Crystal record: SrCu3Ag2 (Imm2)

SrCu3Ag2 was modelled from SrAu5 (F-43m; itself a constructed crystal) by replacing Au by Ag, then replacing 60% of the Ag by Cu in an ordered pattern.

How was it computed?
The geometry is from r2SCAN (our DFT code, 500 eV cutoff) under symmetry constraints. Values from the hybrid HSE06 (our DFT code), PBEsol (our DFT code) and the machine-learned potential MACE-MPA-0 follow a separate relaxation.

Computing times, on virtual CPUs of a shared AMD EPYC server
Method | k-points | One run
r2SCAN (our DFT code) | 8×8×8 | 1.7 min on 1 CPU
r2SCAN (VASP) | 8×8×8 | not given
PBEsol (our DFT code) | 8×8×8 | 67 s on 1 CPU
r2SCAN+SOC (our DFT code) | 8×8×8 | 1.7 min on 2 CPUs
MS-B86bl (VASP) | 8×8×8 | not given
HSE06 (our DFT code) | 7×7×7 | 69 s on 6 CPUs
MACE-MPA-0 | n/a | under 1 s on 1 CPU
One run is the wall time to compute the 6-atom cell from scratch, at fixed geometry with those k-points, plus any analysis of its bands, orbitals and charges, which differs between methods.

HSE06 tends to make a metal's bands too wide and its moments too large, so a GGA is often nearer to measurement. The density of states is a broadened average over interpolated bands, and can be 20% or more from the value at the Fermi level itself.

What does the calculation predict?
Method | Formation energy (eV/atom) | Volume per atom (Å³) | Bulk modulus (GPa) | Density of states within 0.4 eV of E_F (states/eV per atom)
r2SCAN | 0.058 | 18.18 | n/a | 0.38
HSE06 | 0.017 | 18.81 | 56 | 0.34
PBEsol | 0.053 | 17.51 | n/a | 0.41
MACE-MPA-0 | 0.025 | 19.00 | n/a | n/a

It has no band gap in r2SCAN. It has none in HSE06 either.

What is known of its stability?
At 0 K, r2SCAN finds no imaginary vibration at the zone centre, though PBEsol finds almost no stiffness against one strain. In r2SCAN it is unstable against its elements.

Where are the atoms?
The crystal is orthorhombic (Imm2). Its primitive cell in POSCAR format:
SrCu3Ag2
1.0
0 4.0693 4.0693
3.8084 0.2754 3.7939
3.8084 3.7939 0.2754
Sr Cu Ag
1 3 2
Direct
0.0005 0.9995 0.9995
0.6858 0.8142 0.8142
0.3906 0.8604 0.3585
0.3906 0.3585 0.8604
0.3989 0.3587 0.3587
0.8837 0.3587 0.3587